Relaxed crystal structures

Ni6CuAl (P4/mmm), relaxed in r2SCAN:
{"group": "P4/mmm", "cell": {"a": 3.51, "c": 7.044}, "sites": [["Ni", "1a", 0, 0, 0], ["Ni", "1b", 0, 0, 0.5], ["Ni", "4i", 0, 0.5, 0.2484], ["Cu", "1c", 0.5, 0.5, 0], ["Al", "1d", 0.5, 0.5, 0.5]]}

Ni7Cu (P4/mmm), relaxed in r2SCAN:
{"group": "P4/mmm", "cell": {"a": 3.493, "c": 6.956}, "sites": [["Ni", "1a", 0, 0, 0], ["Ni", "1b", 0, 0, 0.5], ["Ni", "4i", 0, 0.5, 0.2531], ["Cu", "1c", 0.5, 0.5, 0], ["Ni", "1d", 0.5, 0.5, 0.5]]}

CoNi7 (P4/mmm), relaxed in r2SCAN:
{"group": "P4/mmm", "cell": {"a": 3.48, "c": 6.958}, "sites": [["Ni", "1a", 0, 0, 0], ["Ni", "1b", 0, 0, 0.5], ["Ni", "4i", 0, 0.5, 0.249], ["Co", "1c", 0.5, 0.5, 0], ["Ni", "1d", 0.5, 0.5, 0.5]]}

CoNi7 (P4/mmm), relaxed in PBE:
{"group": "P4/mmm", "cell": {"a": 3.519, "c": 7.038}, "sites": [["Ni", "1a", 0, 0, 0], ["Ni", "1b", 0, 0, 0.5], ["Ni", "4i", 0, 0.5, 0.2484], ["Co", "1c", 0.5, 0.5, 0], ["Ni", "1d", 0.5, 0.5, 0.5]]}

MnFeNi6 (P4/mmm), relaxed in r2SCAN:
{"group": "P4/mmm", "cell": {"a": 3.532, "c": 7.056}, "sites": [["Ni", "1a", 0, 0, 0], ["Ni", "1b", 0, 0, 0.5], ["Ni", "4i", 0, 0.5, 0.245], ["Fe", "1c", 0.5, 0.5, 0], ["Mn", "1d", 0.5, 0.5, 0.5]]}

Ni5Pd3 (P4/mmm), relaxed in r2SCAN:
{"group": "P4/mmm", "cell": {"a": 3.714, "c": 7.164}, "sites": [["Ni", "1a", 0, 0, 0], ["Pd", "1b", 0, 0, 0.5], ["Ni", "4i", 0, 0.5, 0.2427], ["Pd", "1c", 0.5, 0.5, 0], ["Pd", "1d", 0.5, 0.5, 0.5]]}

CoNi5Pt2 (P4/mmm), relaxed in r2SCAN:
{"group": "P4/mmm", "cell": {"a": 3.62, "c": 7.27}, "sites": [["Co", "1a", 0, 0, 0], ["Ni", "1b", 0, 0, 0.5], ["Ni", "4i", 0, 0.5, 0.2499], ["Pt", "1c", 0.5, 0.5, 0], ["Pt", "1d", 0.5, 0.5, 0.5]]}

Ni3Pd5 (P4/mmm), relaxed in r2SCAN:
{"group": "P4/mmm", "cell": {"a": 3.831, "c": 7.335}, "sites": [["Ni", "1a", 0, 0, 0], ["Ni", "1b", 0, 0, 0.5], ["Pd", "4i", 0, 0.5, 0.2362], ["Ni", "1c", 0.5, 0.5, 0], ["Pd", "1d", 0.5, 0.5, 0.5]]}

CoNi3Pd4 (P4/mmm), relaxed in r2SCAN:
{"group": "P4/mmm", "cell": {"a": 3.799, "c": 7.169}, "sites": [["Ni", "1a", 0, 0, 0], ["Ni", "1b", 0, 0, 0.5], ["Pd", "4i", 0, 0.5, 0.2513], ["Ni", "1c", 0.5, 0.5, 0], ["Co", "1d", 0.5, 0.5, 0.5]]}

Ni7Pd (P4/mmm), relaxed in r2SCAN:
{"group": "P4/mmm", "cell": {"a": 3.548, "c": 7.071}, "sites": [["Ni", "1a", 0, 0, 0], ["Ni", "1b", 0, 0, 0.5], ["Ni", "4i", 0, 0.5, 0.2606], ["Pd", "1c", 0.5, 0.5, 0], ["Ni", "1d", 0.5, 0.5, 0.5]]}

Co5Ni3 (P4/mmm), relaxed in r2SCAN:
{"group": "P4/mmm", "cell": {"a": 3.468, "c": 7.086}, "sites": [["Ni", "1a", 0, 0, 0], ["Ni", "1b", 0, 0, 0.5], ["Co", "4i", 0, 0.5, 0.2482], ["Co", "1c", 0.5, 0.5, 0], ["Ni", "1d", 0.5, 0.5, 0.5]]}

CoNi3Pt4 (P4/mmm), relaxed in r2SCAN:
{"group": "P4/mmm", "cell": {"a": 3.822, "c": 7.228}, "sites": [["Ni", "1a", 0, 0, 0], ["Ni", "1b", 0, 0, 0.5], ["Pt", "4i", 0, 0.5, 0.2496], ["Ni", "1c", 0.5, 0.5, 0], ["Co", "1d", 0.5, 0.5, 0.5]]}

MnFeNi4Ga2 (P4/mmm), relaxed in r2SCAN:
{"group": "P4/mmm", "cell": {"a": 4.061, "c": 5.729}, "sites": [["Ga", "1a", 0, 0, 0], ["Mn", "1b", 0, 0, 0.5], ["Ni", "4i", 0, 0.5, 0.241], ["Fe", "1c", 0.5, 0.5, 0], ["Ga", "1d", 0.5, 0.5, 0.5]]}

CoNi6Pd (P4/mmm), relaxed in r2SCAN:
{"group": "P4/mmm", "cell": {"a": 3.557, "c": 7.057}, "sites": [["Co", "1a", 0, 0, 0], ["Ni", "1b", 0, 0, 0.5], ["Ni", "4i", 0, 0.5, 0.2595], ["Pd", "1c", 0.5, 0.5, 0], ["Ni", "1d", 0.5, 0.5, 0.5]]}
